Relaxed structures from a DFT study of the aqueous oxidation of the Si-Si bond of Si(SiH3)(PH2)(OH)-SiH3 (a cluster model of silicon with phosphorus) by HO2⁻; 3 further explicit waters, multistep oxidation

They can include metastable forms and fragments. Learned potentials proposed many of the starting structures.

The reactants' complex (16 H, 6 O, 1 P and 3 Si atoms, charge -1, singlet), relaxed in B3LYP-D4 in a continuum of water:
26
pbc="F F F"
O 0.096 -0.901 0.042
Si 0.875 0.275 -0.753
Si 0.214 0.409 -3.013
P 3.149 0.042 -0.846
Si 0.56 2.397 0.232
O -2.452 -1.172 -0.288
O -2.875 0.211 -0.295
O 1.132 -3.36 -0.018
O -0.223 -0.553 2.63
O -2.593 0.736 2.344
H -1.441 -1.09 -0.195
H -1.252 0.638 -3.144
H 0.907 1.524 -3.718
H 0.533 -0.851 -3.745
H 3.314 -0.239 0.538
H 3.135 -1.324 -1.244
H 1.096 2.44 1.622
H 1.259 3.456 -0.55
H -0.88 2.768 0.299
H -2.823 0.457 0.669
H 2.055 -3.23 -0.279
H 0.75 -2.436 -0.004
H -0.061 -0.733 1.652
H -0.326 -1.425 3.038
H -1.724 0.285 2.52
H -2.426 1.677 2.505

The products' complex (16 H, 6 O, 1 P and 3 Si atoms, charge -1, singlet), relaxed in B3LYP-D4 in a continuum of water:
26
pbc="F F F"
O 0.426 0.318 -0.059
Si -0.895 -0.501 -0.444
Si -1.254 -0.632 -2.763
P -0.805 -2.566 0.523
Si -2.738 1.075 1.499
O -2.271 0.2 0.186
O 1.391 0.032 2.395
O 2.718 -0.192 -1.287
O 0.438 2.974 -0.324
O 3.831 -0.771 1.232
H 3.025 0.647 -1.662
H -0.151 -1.387 -3.42
H -2.527 -1.339 -3.077
H -1.318 0.714 -3.4
H -1.873 -3.136 -0.224
H 0.216 -3.061 -0.334
H -2.156 2.439 1.447
H -2.299 0.414 2.753
H -4.216 1.17 1.483
H 0.988 0.143 1.482
H 0.911 -0.714 2.785
H 1.835 0.021 -0.861
H -0.285 3.287 0.24
H 0.418 1.98 -0.224
H 3.03 -0.528 1.748
H 3.557 -0.586 0.306

An intermediate (16 H, 6 O, 1 P and 3 Si atoms, charge -1, singlet), relaxed in B3LYP-D4 in a continuum of water:
26
pbc="F F F"
O -0.575 -0.952 0.761
Si -0.456 -0.402 -0.855
Si -1.525 1.564 -1.604
P -2.578 -1.597 -1.496
Si 0.703 -1.738 -2.412
O 0.986 0.613 -0.418
O 2.151 -0.183 -0.033
O 2.223 -0.221 2.714
O 0.864 2.767 1.237
O -0.328 0.816 2.859
H -1.307 -1.573 0.891
H -0.819 2.862 -1.402
H -2.864 1.699 -0.958
H -1.772 1.437 -3.069
H -3.284 -1.46 -0.265
H -2.143 -2.926 -1.218
H 1.977 -1.163 -2.933
H -0.151 -2.022 -3.602
H 1.04 -3.068 -1.823
H 2.107 -0.202 0.96
H 1.317 0.113 2.929
H 2.242 -1.13 3.05
H 0.963 2.018 0.595
H 1.757 2.93 1.575
H -0.001 1.622 2.4
H -0.525 0.196 2.116
